Relaxed surfaces of SbBiNb2O8 (P21)

Miller indices refer to the conventional cell with roughly a = 5.0 Å, b = 11.8 Å, c = 5.6 Å, beta = 90.3°. A slab's termination, or an adsorbate's site, needn't be the most stable one. Unless it was free, the lattice is the bulk crystal's, which may come from another functional.

A (010) slab (2 Bi, 4 Nb, 16 O and 2 Sb atoms), relaxed in r2SCAN with the first 6 atoms held:
24
Lattice="4.9827 0 0 -0.0751 5.6334 0 0 0 26.4681" pbc="T T F"
O 0.744 3.831 12.035
O 1.651 0.979 12.067
Bi 2.336 2.931 13.174
Sb 0.292 0.133 13.294
O 0.816 1.895 14.324
O 1.623 4.801 14.333
Sb -0.042 5.425 7.9
O 4.254 3.697 8.472
O 3.461 0.73 8.584
O 0.952 5.21 9.617
O 1.313 2.229 9.694
Nb 2.609 0.598 10.311
Nb -0.012 3.312 10.251
O 3.445 4.796 10.944
O 3.774 2.046 11.021
O 3.566 3.349 15.475
O 4.001 0.433 15.581
Nb 4.813 2.163 16.08
Nb 2.442 5.081 16.253
O 1.149 3.48 16.713
O 1.531 0.926 16.881
O 4.125 1.952 17.874
O 3.043 4.542 17.942
Bi 2.222 2.587 18.385

A (10-1) slab (6 Bi, 12 Nb, 48 O and 6 Sb atoms), relaxed in r2SCAN:
72
Lattice="7.4713 0 0 0 11.8076 0 0 0 25.7859" pbc="T T F"
Sb 0.062 11.722 7.508
Bi 3.598 5.67 7.581
O 1.674 10.611 7.63
O 5.334 6.943 7.675
O 5.1 2.451 7.78
O 1.781 3.711 7.92
O 0.272 8.335 8.157
O 3.984 9.2 8.351
Nb 5.819 8.482 8.616
Nb 2.047 9.041 8.662
O 6.503 10.626 8.835
O 0.588 1.102 8.969
O 2.611 6.938 9.01
O 4.273 4.765 9.276
Nb 1.337 2.947 9.443
Nb 5.026 2.909 9.446
O 6.848 3.519 9.738
O 3.081 2.32 9.969
O 5.77 7.988 10.328
O 1.734 9.597 10.311
O 5.325 1.104 10.386
O 1.526 4.692 10.492
Bi 6.968 11.522 10.822
Sb 2.926 6.082 10.879
Sb 3.593 0.226 11.069
Bi 7.012 5.564 11.12
O 1.239 7.043 11.482
O 5.066 10.605 11.455
O 0.834 2.146 11.639
O 4.894 3.616 11.717
O 3.5 8.253 11.975
O 7.238 9.414 12.239
Nb 1.568 8.797 12.51
Nb 5.26 8.828 12.463
O 3.869 1.114 12.835
O 2.319 10.561 12.829
O 0.029 4.657 12.957
O 5.95 7.018 12.951
Nb 0.78 2.893 13.276
Nb 4.559 2.925 13.322
O 2.581 3.51 13.546
O 6.319 2.349 13.811
O 1.514 8.05 14.147
O 4.925 9.52 14.069
O 1.109 1.139 14.304
O 4.753 4.701 14.331
Sb 6.226 6.13 14.717
Bi 2.807 11.467 14.666
Sb 6.893 0.178 14.907
Bi 2.851 5.619 14.964
O 0.821 10.595 15.294
O 4.494 7.008 15.399
O 4.049 2.084 15.457
O 0.614 3.693 15.475
O 6.738 8.224 15.817
O 2.971 9.423 16.048
Nb 4.794 8.813 16.339
Nb 1.011 8.851 16.343
O 5.546 10.668 16.51
O 7.208 1.034 16.776
O 1.76 7.006 16.817
O 3.316 4.723 16.951
Nb 0.301 3.137 17.123
Nb 4 2.578 17.17
O 5.835 3.296 17.435
O 2.076 2.431 17.629
O 0.567 9.615 17.866
O 4.719 8.355 18.006
O 4.485 1.039 18.111
O 0.673 4.708 18.156
Bi 6.221 11.574 18.205
Sb 2.286 5.818 18.278

A (11-1) slab (6 Bi, 12 Nb, 48 O and 6 Sb atoms), relaxed in r2SCAN with the first 29 atoms held:
72
Lattice="7.4713 0 0 -3.273 12.3909 0 0 0 26.628" pbc="T T F"
O 1.474 3.152 11.392
Sb -0.292 5.707 11.457
Bi 3.727 5.503 11.703
O 2.632 7.904 11.727
O 0.488 0.477 11.85
O -1.474 9.129 12.078
O 5.506 6.458 12.496
Nb 4.9 2.104 12.82
Nb 1.222 2.101 12.852
O 2.938 1.364 13.028
O 5.238 0.074 13.086
O 6.673 2.634 13.081
O 4.094 3.874 13.066
Bi 3.745 11.228 13.182
O 0.335 7.476 13.288
Sb 0.292 11.252 13.5
O 1.823 9.941 13.575
O 2.785 6.071 13.738
Nb -1.627 7.96 13.887
Nb 2.051 7.976 13.859
O 4.071 8.543 13.98
O 1.45 3.541 14.219
O 0.641 0.811 14.55
O -0.821 9.547 14.709
O 4.747 2.013 14.972
Sb 2.981 4.567 15.038
Bi -0.472 4.364 15.284
O -1.566 6.765 15.307
O 0.488 11.728 15.43
O 1.453 4.091 7.607
O 6.058 4.762 7.923
Bi 0.447 5.987 8.001
O 4.783 1.909 8.2
O 2.285 7.51 8.924
Nb 5.533 3.445 9.083
O 2.089 1.367 9.294
Nb 1.712 3.31 9.279
O -0.274 2.68 9.4
Bi 3.975 0.466 9.477
O 3.489 3.838 9.561
O 4.594 8.943 9.564
O 0.922 5.148 9.834
O 0.845 9.585 10.016
O -1.311 11.119 10.017
Sb -2.98 12.15 9.989
O -0.631 7.216 10.114
Nb 2.612 8.795 10.117
Nb -1.139 9.121 10.32
O 5.663 4.612 10.733
O 4.8 1.827 10.964
O 3.369 10.766 11.071
O 1.985 8.225 15.72
O 1.247 5.395 15.99
Nb 0.651 0.725 16.363
Nb 4.405 1.011 16.407
O -2.335 11.304 16.716
O 6.146 0.309 16.777
O -0.023 2.664 16.84
Bi -0.741 9.8 16.815
O 2.428 1.184 16.864
O 3.46 6.267 17.047
Sb 3.024 9.491 17.018
O 4.843 8.685 17.129
O 6.014 4.804 17.276
O -0.277 7.512 17.432
Nb 1.506 6.665 17.647
Nb 5.256 6.666 17.602
O 4.717 2.326 17.821
Sb 6.334 3.229 18.42
O 2.272 8.35 18.378
O 1.195 5.549 18.912
O 5.156 6.594 19.305

A (110) slab (6 Bi, 12 Nb, 48 O and 6 Sb atoms), relaxed in r2SCAN with the first 29 atoms held:
72
Lattice="5.6339 0 0 0.0664 12.8157 0 0 0 28.4967" pbc="T T F"
Bi 2.966 11.821 11.599
O 4.922 9.207 11.79
O 3.475 2.762 11.926
O 2.159 9.146 11.98
O 0.712 2.668 12.102
Nb 5.018 1.722 12.904
Nb 3.422 8.123 12.904
O 3.245 0.632 13.649
O 5.166 7.145 13.568
O 2.323 6.958 13.843
O 0.401 0.566 13.975
Bi 2.668 4.355 14.108
O 4.61 3.058 14.333
O 3.821 9.449 14.291
Sb 0.129 10.804 14.318
Nb 2.145 0.772 15.139
O 1.747 2.691 15.121
Nb 0.55 7.185 15.144
O 0.957 9.141 15.104
O 0.788 5.155 15.192
O 1.884 11.54 15.224
O 3.683 4.818 15.968
O 4.779 11.219 16.006
Sb 5.438 3.656 16.073
Bi 2.899 9.884 16.19
O 4.856 7.27 16.381
O 3.409 0.825 16.516
O 2.093 7.209 16.571
O 0.646 0.731 16.692
O 3.466 10.199 6.919
O 5.076 3.832 6.997
Nb 3.664 9.857 8.584
Nb 4.855 3.495 8.661
O 3.184 2.679 9.02
O 5.322 8.999 8.951
O 2.349 8.655 9.28
O 0.481 2.276 9.37
Bi 2.583 6.385 9.539
O 4.753 5.148 9.646
O 3.758 11.45 9.624
Sb 0.199 0.014 9.673
O 1.721 4.574 10.517
O 1.035 11.046 10.473
Nb 0.669 9.149 10.623
O 1.884 0.653 10.674
Nb 2.134 2.711 10.655
O 0.854 7.075 10.722
O 4.782 0.37 11.337
O 3.696 6.769 11.323
Sb 5.413 5.633 11.552
Nb 3.3 6.204 17.57
Nb 5.074 12.591 17.604
O 5.049 5.196 18.12
O 3.323 11.486 18.139
O 2.224 5.049 18.518
O 0.426 11.412 18.635
O 3.692 7.552 18.841
O 4.574 1.152 18.945
Bi 2.495 2.458 18.934
Sb 0.418 8.943 19.169
Nb 0.303 5.327 19.725
O 1.584 0.703 19.777
O 1.136 7.082 19.849
Nb 2.41 11.697 19.754
O 0.686 3.388 20.085
O 1.994 9.74 20.15
O 3.569 2.868 20.652
O 4.955 9.114 20.744
Sb 5.178 1.756 20.774
O 4.623 5.785 20.852
Bi 3.316 7.849 20.893
O 3.638 11.985 20.946
